Relaxed structures from a DFT study of CH3 adsorbed on Si-terminated C54-TiSi2(111)

They can include metastable forms and reference structures, such as a clean host or a free molecule. Learned potentials proposed many of the starting structures, and made any amorphous part.

A slab (CH3Si48Ti24), relaxed in rev-vdW-DF2 with the first 30 atoms held:
76
Lattice="11.8869 0 0 -3.2621 11.4608 0 0 0 22.5" pbc="T T F"
Si 0.07 2.651 6
Si 6.014 2.651 6
Si 2.945 6.471 6
Si 8.889 6.471 6
Si -0.123 10.292 6
Si 5.82 10.292 6
Si 3.042 1.896 6.934
Si 8.986 1.896 6.934
Si -0.026 5.716 6.934
Si 5.917 5.716 6.934
Si 2.849 9.536 6.934
Si 8.792 9.536 6.934
Ti 5.072 0.384 7.256
Ti 11.016 0.384 7.256
Ti 2.004 4.204 7.256
Ti 7.947 4.204 7.256
Ti -1.065 8.024 7.256
Ti 4.879 8.024 7.256
Ti -0.968 3.448 8.19
Ti 4.975 3.448 8.19
Ti 1.907 7.269 8.19
Ti 7.85 7.269 8.19
Ti -1.162 11.089 8.19
Ti 4.782 11.089 8.19
Si 1.062 1.936 8.512
Si 7.005 1.936 8.512
Si 3.937 5.757 8.512
Si 9.88 5.757 8.512
Si 0.868 9.577 8.512
Si 6.812 9.577 8.512
Si 6.866 5.021 9.45
Si 3.999 1.203 9.458
Si 9.938 1.209 9.457
Si 0.934 5.031 9.458
Si 3.803 8.848 9.461
Si -2.142 8.85 9.459
Si 2.924 3.447 9.733
Si 8.86 3.454 9.727
Si -0.149 7.269 9.739
Si 5.797 7.267 9.723
Si 2.73 11.09 9.731
Si 8.668 11.093 9.729
Si -0.044 2.695 10.545
Si 5.887 2.693 10.548
Si 2.834 6.522 10.542
Si -0.252 10.32 10.542
Si 5.692 10.343 10.541
Si 8.775 6.548 10.575
Ti 1.996 1.177 11.121
Ti 7.934 1.179 11.127
Ti -1.08 5.006 11.119
Ti 4.877 5.005 11.125
Ti 1.794 8.817 11.127
Ti 7.729 8.834 11.107
Ti 4.938 0.444 11.895
Ti 10.873 0.442 11.899
Ti 7.816 4.25 11.901
Ti 1.869 4.258 11.899
Ti -1.198 8.081 11.919
Ti 4.759 8.073 11.902
Si 9.769 2.731 12.241
Si 0.755 6.553 12.245
Si 6.777 6.579 12.228
Si -2.324 10.386 12.247
Si 3.827 2.749 12.259
Si 3.626 10.377 12.257
Si 0.216 2.596 12.909
Si 6.165 2.605 12.914
Si 9.115 6.21 12.942
Si 3.094 6.409 12.901
Si 5.965 10.238 12.899
Si 0.02 10.281 12.9
H -1.371 8.075 14.155
C 9.787 7.256 14.395
H 8.947 7.734 14.921
H -1.555 6.577 15.069

A slab (CH3Si48Ti24), relaxed in rev-vdW-DF2 with the first 30 atoms held:
76
Lattice="11.8869 0 0 -3.2621 11.4608 0 0 0 22.5" pbc="T T F"
Si 0.07 2.651 6
Si 6.014 2.651 6
Si 2.945 6.471 6
Si 8.889 6.471 6
Si -0.123 10.292 6
Si 5.82 10.292 6
Si 3.042 1.896 6.934
Si 8.986 1.896 6.934
Si -0.026 5.716 6.934
Si 5.917 5.716 6.934
Si 2.849 9.536 6.934
Si 8.792 9.536 6.934
Ti 5.072 0.384 7.256
Ti 11.016 0.384 7.256
Ti 2.004 4.204 7.256
Ti 7.947 4.204 7.256
Ti -1.065 8.024 7.256
Ti 4.879 8.024 7.256
Ti -0.968 3.448 8.19
Ti 4.975 3.448 8.19
Ti 1.907 7.269 8.19
Ti 7.85 7.269 8.19
Ti -1.162 11.089 8.19
Ti 4.782 11.089 8.19
Si 1.062 1.936 8.512
Si 7.005 1.936 8.512
Si 3.937 5.757 8.512
Si 9.88 5.757 8.512
Si 0.868 9.577 8.512
Si 6.812 9.577 8.512
Si 3.996 1.207 9.453
Si 9.945 1.211 9.462
Si 0.933 5.029 9.46
Si 6.863 5.027 9.456
Si -2.136 8.846 9.462
Si 3.807 8.851 9.459
Si 8.866 3.448 9.735
Si 2.927 3.452 9.723
Si -0.144 7.27 9.738
Si 5.798 7.274 9.736
Si 2.73 11.092 9.73
Si 8.673 11.089 9.735
Si -0.04 2.698 10.54
Si 2.835 6.522 10.544
Si 8.766 6.514 10.54
Si -0.243 10.339 10.545
Si 5.7 10.349 10.546
Si 5.876 2.706 10.584
Ti 2.007 1.191 11.131
Ti 7.929 1.202 11.147
Ti -1.069 4.997 11.126
Ti 4.875 5.003 11.123
Ti 1.803 8.819 11.133
Ti 7.743 8.825 11.126
Ti 4.938 0.44 11.885
Ti 10.878 0.445 11.9
Ti 1.893 4.244 11.906
Ti 7.781 4.245 11.887
Ti -1.204 8.079 11.906
Ti 4.741 8.091 11.903
Si 9.754 2.747 12.269
Si 3.955 2.757 12.256
Si 0.755 6.552 12.256
Si 6.688 6.562 12.268
Si -2.313 10.392 12.261
Si 3.629 10.391 12.261
Si 0.205 2.607 12.898
Si 3.088 6.421 12.904
Si 9.023 6.407 12.899
Si 0.024 10.245 12.908
Si 5.967 10.236 12.907
Si 6.258 2.441 13.1
C 6.543 2.436 14.99
H 7.35 1.719 15.211
H 6.845 3.427 15.358
H 5.629 2.118 15.512

A slab (CH3Si48Ti24), relaxed in rev-vdW-DF2 with the first 30 atoms held:
76
Lattice="11.8869 0 0 -3.2621 11.4608 0 0 0 22.5" pbc="T T F"
Si 0.07 2.651 6
Si 6.014 2.651 6
Si 2.945 6.471 6
Si 8.889 6.471 6
Si -0.123 10.292 6
Si 5.82 10.292 6
Si 3.042 1.896 6.934
Si 8.986 1.896 6.934
Si -0.026 5.716 6.934
Si 5.917 5.716 6.934
Si 2.849 9.536 6.934
Si 8.792 9.536 6.934
Ti 5.072 0.384 7.256
Ti 11.016 0.384 7.256
Ti 2.004 4.204 7.256
Ti 7.947 4.204 7.256
Ti -1.065 8.024 7.256
Ti 4.879 8.024 7.256
Ti -0.968 3.448 8.19
Ti 4.975 3.448 8.19
Ti 1.907 7.269 8.19
Ti 7.85 7.269 8.19
Ti -1.162 11.089 8.19
Ti 4.782 11.089 8.19
Si 1.062 1.936 8.512
Si 7.005 1.936 8.512
Si 3.937 5.757 8.512
Si 9.88 5.757 8.512
Si 0.868 9.577 8.512
Si 6.812 9.577 8.512
Si 0.915 5.046 9.446
Si 3.995 1.213 9.47
Si 9.934 1.214 9.456
Si 6.869 5.034 9.457
Si 3.802 8.85 9.459
Si -2.143 8.856 9.456
Si 8.87 3.462 9.735
Si -0.153 7.282 9.736
Si 5.795 7.274 9.732
Si 2.726 11.094 9.733
Si 8.662 11.093 9.726
Si 2.893 3.463 9.76
Si -0.035 2.715 10.517
Si 5.923 2.708 10.488
Si 2.819 6.501 10.522
Si 8.775 6.525 10.539
Si -0.241 10.343 10.539
Si 5.697 10.341 10.538
Ti 1.989 1.187 11.12
Ti 7.928 1.183 11.127
Ti -1.072 5.001 11.135
Ti 1.795 8.815 11.134
Ti 7.74 8.827 11.122
Ti 4.873 4.99 11.15
Ti 10.856 0.449 11.888
Ti 4.928 0.457 11.895
Ti 7.802 4.295 11.882
Ti -1.222 8.101 11.896
Ti 4.751 8.107 11.887
Ti 1.841 4.275 11.96
Si 9.702 2.748 12.274
Si 0.712 6.578 12.274
Si 6.671 6.578 12.268
Si -2.337 10.402 12.255
Si 3.603 10.386 12.25
Si 3.728 2.703 12.515
Si 6.123 2.628 12.822
Si 0.124 2.608 12.862
Si 9.009 6.447 12.9
Si 3.044 6.513 12.86
Si -0.003 10.271 12.898
Si 5.94 10.262 12.902
C 3.086 3.335 14.241
H 2.211 4.026 14.251
H 2.769 2.455 14.822
H 3.901 3.866 14.752

A slab (CH3Si48Ti24), relaxed in rev-vdW-DF2 with the first 30 atoms held:
76
Lattice="11.8869 0 0 -3.2621 11.4608 0 0 0 22.5" pbc="T T F"
Si 0.07 2.651 6
Si 6.014 2.651 6
Si 2.945 6.471 6
Si 8.889 6.471 6
Si -0.123 10.292 6
Si 5.82 10.292 6
Si 3.042 1.896 6.934
Si 8.986 1.896 6.934
Si -0.026 5.716 6.934
Si 5.917 5.716 6.934
Si 2.849 9.536 6.934
Si 8.792 9.536 6.934
Ti 5.072 0.384 7.256
Ti 11.016 0.384 7.256
Ti 2.004 4.204 7.256
Ti 7.947 4.204 7.256
Ti -1.065 8.024 7.256
Ti 4.879 8.024 7.256
Ti -0.968 3.448 8.19
Ti 4.975 3.448 8.19
Ti 1.907 7.269 8.19
Ti 7.85 7.269 8.19
Ti -1.162 11.089 8.19
Ti 4.782 11.089 8.19
Si 1.062 1.936 8.512
Si 7.005 1.936 8.512
Si 3.937 5.757 8.512
Si 9.88 5.757 8.512
Si 0.868 9.577 8.512
Si 6.812 9.577 8.512
Si 3.997 1.207 9.453
Si 9.945 1.211 9.462
Si 0.932 5.029 9.46
Si 6.863 5.027 9.455
Si -2.136 8.847 9.462
Si 3.807 8.851 9.459
Si 8.866 3.448 9.736
Si 2.927 3.453 9.723
Si -0.144 7.271 9.738
Si 5.798 7.274 9.736
Si 2.73 11.093 9.73
Si 8.673 11.089 9.735
Si -0.04 2.699 10.54
Si 2.835 6.522 10.544
Si 8.766 6.514 10.54
Si -0.243 10.34 10.545
Si 5.699 10.35 10.546
Si 5.876 2.706 10.584
Ti 2.007 1.192 11.131
Ti 7.929 1.202 11.148
Ti -1.069 4.998 11.127
Ti 4.874 5.004 11.122
Ti 1.803 8.82 11.134
Ti 7.743 8.825 11.126
Ti 4.938 0.441 11.885
Ti 10.878 0.445 11.9
Ti 1.893 4.245 11.906
Ti 7.779 4.244 11.888
Ti -1.204 8.079 11.906
Ti 4.741 8.092 11.903
Si 9.754 2.748 12.27
Si 3.956 2.758 12.256
Si 0.755 6.552 12.256
Si 6.688 6.563 12.268
Si -2.313 10.392 12.261
Si 3.629 10.392 12.262
Si 0.205 2.608 12.898
Si 3.088 6.422 12.904
Si 9.023 6.406 12.898
Si 0.024 10.245 12.907
Si 5.967 10.236 12.906
Si 6.259 2.441 13.104
C 6.536 2.421 14.994
H 7.367 1.731 15.212
H 6.802 3.419 15.374
H 5.632 2.067 15.51

A slab (CH3Si48Ti24), relaxed in rev-vdW-DF2 with the first 30 atoms held:
76
Lattice="11.8869 0 0 -3.2621 11.4608 0 0 0 22.5" pbc="T T F"
Si 0.07 2.651 6
Si 6.014 2.651 6
Si 2.945 6.471 6
Si 8.889 6.471 6
Si -0.123 10.292 6
Si 5.82 10.292 6
Si 3.042 1.896 6.934
Si 8.986 1.896 6.934
Si -0.026 5.716 6.934
Si 5.917 5.716 6.934
Si 2.849 9.536 6.934
Si 8.792 9.536 6.934
Ti 5.072 0.384 7.256
Ti 11.016 0.384 7.256
Ti 2.004 4.204 7.256
Ti 7.947 4.204 7.256
Ti -1.065 8.024 7.256
Ti 4.879 8.024 7.256
Ti -0.968 3.448 8.19
Ti 4.975 3.448 8.19
Ti 1.907 7.269 8.19
Ti 7.85 7.269 8.19
Ti -1.162 11.089 8.19
Ti 4.782 11.089 8.19
Si 1.062 1.936 8.512
Si 7.005 1.936 8.512
Si 3.937 5.757 8.512
Si 9.88 5.757 8.512
Si 0.868 9.577 8.512
Si 6.812 9.577 8.512
Si 4.002 1.211 9.462
Si 9.94 1.207 9.453
Si 0.919 5.027 9.456
Si 6.876 5.029 9.46
Si 3.807 8.847 9.462
Si -2.136 8.851 9.459
Si 2.922 3.448 9.735
Si 8.87 3.453 9.723
Si -0.145 7.274 9.736
Si 5.8 7.271 9.738
Si 2.73 11.089 9.735
Si 8.673 11.093 9.73
Si 5.903 2.699 10.54
Si 2.823 6.514 10.54
Si 8.778 6.522 10.544
Si -0.244 10.35 10.546
Si 5.7 10.339 10.545
Si -0.068 2.706 10.584
Ti 1.986 1.202 11.148
Ti 7.95 1.192 11.131
Ti -1.069 5.003 11.122
Ti 4.875 4.997 11.126
Ti 1.8 8.825 11.126
Ti 7.746 8.819 11.134
Ti 4.934 0.445 11.9
Ti 10.881 0.44 11.885
Ti 1.836 4.244 11.888
Ti 7.837 4.244 11.906
Ti -1.202 8.092 11.903
Ti 4.739 8.079 11.906
Si 3.811 2.748 12.269
Si 9.9 2.758 12.256
Si 0.745 6.562 12.268
Si 6.698 6.552 12.256
Si -2.315 10.391 12.262
Si 3.631 10.392 12.261
Si 6.149 2.608 12.898
Si 3.08 6.406 12.899
Si 9.031 6.421 12.904
Si 0.023 10.236 12.907
Si 5.967 10.245 12.907
Si 0.316 2.44 13.103
C 0.598 2.423 14.993
H 1.419 1.722 15.21
H 0.879 3.418 15.369
H -0.311 2.084 15.512
